Relaxed crystal structures

Mo3Ag2Si5 (P4/nmm), relaxed in r2SCAN:
{"group": "P4/nmm", "origin": 2, "cell": {"a": 3.164, "c": 28.88}, "sites": [["Mo", "2c", 0.25, 0.25, 0.0682], ["Mo", "2c", 0.25, 0.25, 0.1686], ["Mo", "2c", 0.25, 0.25, 0.696], ["Ag", "2c", 0.25, 0.25, 0.4704], ["Ag", "2c", 0.25, 0.25, 0.5915], ["Si", "2c", 0.25, 0.25, 0.259], ["Si", "2c", 0.25, 0.25, 0.3482], ["Si", "2c", 0.25, 0.25, 0.787], ["Si", "2c", 0.25, 0.25, 0.8816], ["Si", "2c", 0.25, 0.25, 0.9765]]}

Mo3Ag2Si5 (P4/nmm), relaxed in r2SCAN:
{"group": "P4/nmm", "origin": 2, "cell": {"a": 3.181, "c": 28.323}, "sites": [["Si", "2c", 0.25, 0.25, 0.0236], ["Mo", "2c", 0.25, 0.25, 0.9308], ["Si", "2c", 0.25, 0.25, 0.1153], ["Si", "2c", 0.25, 0.25, 0.8376], ["Mo", "2c", 0.25, 0.25, 0.2077], ["Si", "2c", 0.25, 0.25, 0.7453], ["Si", "2c", 0.25, 0.25, 0.3025], ["Mo", "2c", 0.25, 0.25, 0.6556], ["Ag", "2c", 0.25, 0.25, 0.4097], ["Ag", "2c", 0.25, 0.25, 0.5308]]}

Mo3Ag2Si5 (Cccm), relaxed in r2SCAN:
{"group": "Cccm", "cell": {"a": 13.724, "b": 17.052, "c": 5.685}, "sites": [["Mo", "4a", 0, 0, 0.25], ["Mo", "4b", 0, 0.5, 0.25], ["Mo", "8l", 0.0918, 0.2367, 0], ["Mo", "8l", 0.1999, 0.3886, 0], ["Ag", "8l", 0.1094, 0.7499, 0], ["Ag", "8l", 0.2494, 0.6243, 0], ["Si", "8g", 0.2991, 0, 0.25], ["Si", "8h", 0, 0.143, 0.25], ["Si", "8k", 0.25, 0.25, 0.2101], ["Si", "8l", 0.0137, 0.3732, 0], ["Si", "8l", 0.1209, 0.0748, 0]]}

Mo3Ag2Si5 (P4mm), relaxed in r2SCAN:
{"group": "P4mm", "cell": {"a": 3.196, "c": 111.948}, "sites": [["Mo", "1a", 0, 0, 0.0005], ["Si", "1b", 0.5, 0.5, 0.011], ["Si", "1a", 0, 0, 0.0231], ["Mo", "1b", 0.5, 0.5, 0.035], ["Si", "1a", 0, 0, 0.0464], ["Si", "1b", 0.5, 0.5, 0.0583], ["Mo", "1a", 0, 0, 0.07], ["Si", "1b", 0.5, 0.5, 0.0814], ["Si", "1a", 0, 0, 0.0934], ["Mo", "1b", 0.5, 0.5, 0.105], ["Si", "1a", 0, 0, 0.1164], ["Si", "1b", 0.5, 0.5, 0.1284], ["Mo", "1a", 0, 0, 0.1399], ["Si", "1b", 0.5, 0.5, 0.1514], ["Si", "1a", 0, 0, 0.1633], ["Mo", "1b", 0.5, 0.5, 0.1748], ["Si", "1a", 0, 0, 0.1863], ["Si", "1b", 0.5, 0.5, 0.1983], ["Mo", "1a", 0, 0, 0.2098], ["Si", "1b", 0.5, 0.5, 0.2213], ["Si", "1a", 0, 0, 0.2332], ["Mo", "1b", 0.5, 0.5, 0.2447], ["Si", "1a", 0, 0, 0.2562], ["Si", "1b", 0.5, 0.5, 0.2681], ["Mo", "1a", 0, 0, 0.2796], ["Si", "1b", 0.5, 0.5, 0.2911], ["Si", "1a", 0, 0, 0.3031], ["Mo", "1b", 0.5, 0.5, 0.3146], ["Si", "1a", 0, 0, 0.3261], ["Si", "1b", 0.5, 0.5, 0.338], ["Mo", "1a", 0, 0, 0.3495], ["Si", "1b", 0.5, 0.5, 0.361], ["Si", "1a", 0, 0, 0.373], ["Mo", "1b", 0.5, 0.5, 0.3845], ["Si", "1a", 0, 0, 0.396], ["Si", "1b", 0.5, 0.5, 0.4079], ["Mo", "1a", 0, 0, 0.4194], ["Si", "1b", 0.5, 0.5, 0.4309], ["Si", "1a", 0, 0, 0.4428], ["Mo", "1b", 0.5, 0.5, 0.4543], ["Si", "1a", 0, 0, 0.4658], ["Si", "1b", 0.5, 0.5, 0.4778], ["Mo", "1a", 0, 0, 0.4893], ["Si", "1b", 0.5, 0.5, 0.5008], ["Si", "1a", 0, 0, 0.5127], ["Mo", "1b", 0.5, 0.5, 0.5242], ["Si", "1a", 0, 0, 0.5357], ["Si", "1b", 0.5, 0.5, 0.5476], ["Mo", "1a", 0, 0, 0.5592], ["Si", "1b", 0.5, 0.5, 0.5707], ["Si", "1a", 0, 0, 0.5826], ["Mo", "1b", 0.5, 0.5, 0.5941], ["Si", "1a", 0, 0, 0.6056], ["Si", "1b", 0.5, 0.5, 0.6175], ["Mo", "1a", 0, 0, 0.629], ["Si", "1b", 0.5, 0.5, 0.6406], ["Si", "1a", 0, 0, 0.6525], ["Mo", "1b", 0.5, 0.5, 0.664], ["Si", "1a", 0, 0, 0.6756], ["Si", "1b", 0.5, 0.5, 0.6877], ["Mo", "1a", 0, 0, 0.6989], ["Mo", "1b", 0.5, 0.5, 0.7131], ["Mo", "1a", 0, 0, 0.727], ["Mo", "1b", 0.5, 0.5, 0.7394], ["Ag", "1a", 0, 0, 0.7554], ["Ag", "1b", 0.5, 0.5, 0.7705], ["Ag", "1a", 0, 0, 0.7858], ["Ag", "1b", 0.5, 0.5, 0.801], ["Ag", "1a", 0, 0, 0.8162], ["Ag", "1b", 0.5, 0.5, 0.8315], ["Ag", "1a", 0, 0, 0.8468], ["Ag", "1b", 0.5, 0.5, 0.8621], ["Ag", "1a", 0, 0, 0.8773], ["Ag", "1b", 0.5, 0.5, 0.8927], ["Ag", "1a", 0, 0, 0.908], ["Ag", "1b", 0.5, 0.5, 0.9233], ["Ag", "1a", 0, 0, 0.9386], ["Ag", "1b", 0.5, 0.5, 0.9538], ["Ag", "1a", 0, 0, 0.9691], ["Ag", "1b", 0.5, 0.5, 0.9841]]}

Mo3Ag2Si5 (P4/nmm), relaxed in r2SCAN:
{"group": "P4/nmm", "origin": 2, "cell": {"a": 3.189, "c": 112.514}, "sites": [["Mo", "2c", 0.25, 0.25, 0.0075], ["Si", "2c", 0.25, 0.25, 0.9817], ["Si", "2c", 0.25, 0.25, 0.0304], ["Mo", "2c", 0.25, 0.25, 0.958], ["Si", "2c", 0.25, 0.25, 0.0534], ["Si", "2c", 0.25, 0.25, 0.9346], ["Mo", "2c", 0.25, 0.25, 0.0768], ["Si", "2c", 0.25, 0.25, 0.9117], ["Si", "2c", 0.25, 0.25, 0.1002], ["Mo", "2c", 0.25, 0.25, 0.8884], ["Si", "2c", 0.25, 0.25, 0.1231], ["Si", "2c", 0.25, 0.25, 0.865], ["Mo", "2c", 0.25, 0.25, 0.1464], ["Si", "2c", 0.25, 0.25, 0.842], ["Si", "2c", 0.25, 0.25, 0.1701], ["Mo", "2c", 0.25, 0.25, 0.819], ["Mo", "2c", 0.25, 0.25, 0.1959], ["Si", "2c", 0.25, 0.25, 0.7932], ["Si", "2c", 0.25, 0.25, 0.2189], ["Mo", "2c", 0.25, 0.25, 0.7696], ["Si", "2c", 0.25, 0.25, 0.2419], ["Si", "2c", 0.25, 0.25, 0.7462], ["Mo", "2c", 0.25, 0.25, 0.2652], ["Si", "2c", 0.25, 0.25, 0.7232], ["Si", "2c", 0.25, 0.25, 0.2886], ["Mo", "2c", 0.25, 0.25, 0.7], ["Si", "2c", 0.25, 0.25, 0.3117], ["Si", "2c", 0.25, 0.25, 0.6765], ["Mo", "2c", 0.25, 0.25, 0.3348], ["Si", "2c", 0.25, 0.25, 0.6533], ["Si", "2c", 0.25, 0.25, 0.3587], ["Mo", "2c", 0.25, 0.25, 0.6308], ["Ag", "2c", 0.25, 0.25, 0.3856], ["Ag", "2c", 0.25, 0.25, 0.5995], ["Ag", "2c", 0.25, 0.25, 0.4159], ["Ag", "2c", 0.25, 0.25, 0.5689], ["Ag", "2c", 0.25, 0.25, 0.4464], ["Ag", "2c", 0.25, 0.25, 0.5383], ["Ag", "2c", 0.25, 0.25, 0.477], ["Ag", "2c", 0.25, 0.25, 0.5076]]}

Mo3Ag2Si5 (Pmmn), relaxed in r2SCAN:
{"group": "Pmmn", "origin": 2, "cell": {"a": 3.188, "b": 3.204, "c": 56.646}, "sites": [["Mo", "2a", 0.25, 0.25, 0.0345], ["Mo", "2a", 0.25, 0.25, 0.1726], ["Mo", "2a", 0.25, 0.25, 0.3105], ["Mo", "2a", 0.25, 0.25, 0.6591], ["Mo", "2a", 0.25, 0.25, 0.7582], ["Mo", "2a", 0.25, 0.25, 0.8964], ["Ag", "2b", 0.25, 0.75, 0.3936], ["Ag", "2b", 0.25, 0.75, 0.4545], ["Ag", "2b", 0.25, 0.75, 0.5152], ["Ag", "2b", 0.25, 0.75, 0.5757], ["Si", "2a", 0.25, 0.25, 0.0809], ["Si", "2a", 0.25, 0.25, 0.1264], ["Si", "2a", 0.25, 0.25, 0.2192], ["Si", "2a", 0.25, 0.25, 0.2648], ["Si", "2a", 0.25, 0.25, 0.3593], ["Si", "2a", 0.25, 0.25, 0.7108], ["Si", "2a", 0.25, 0.25, 0.8044], ["Si", "2a", 0.25, 0.25, 0.85], ["Si", "2a", 0.25, 0.25, 0.9427], ["Si", "2a", 0.25, 0.25, 0.9882]]}
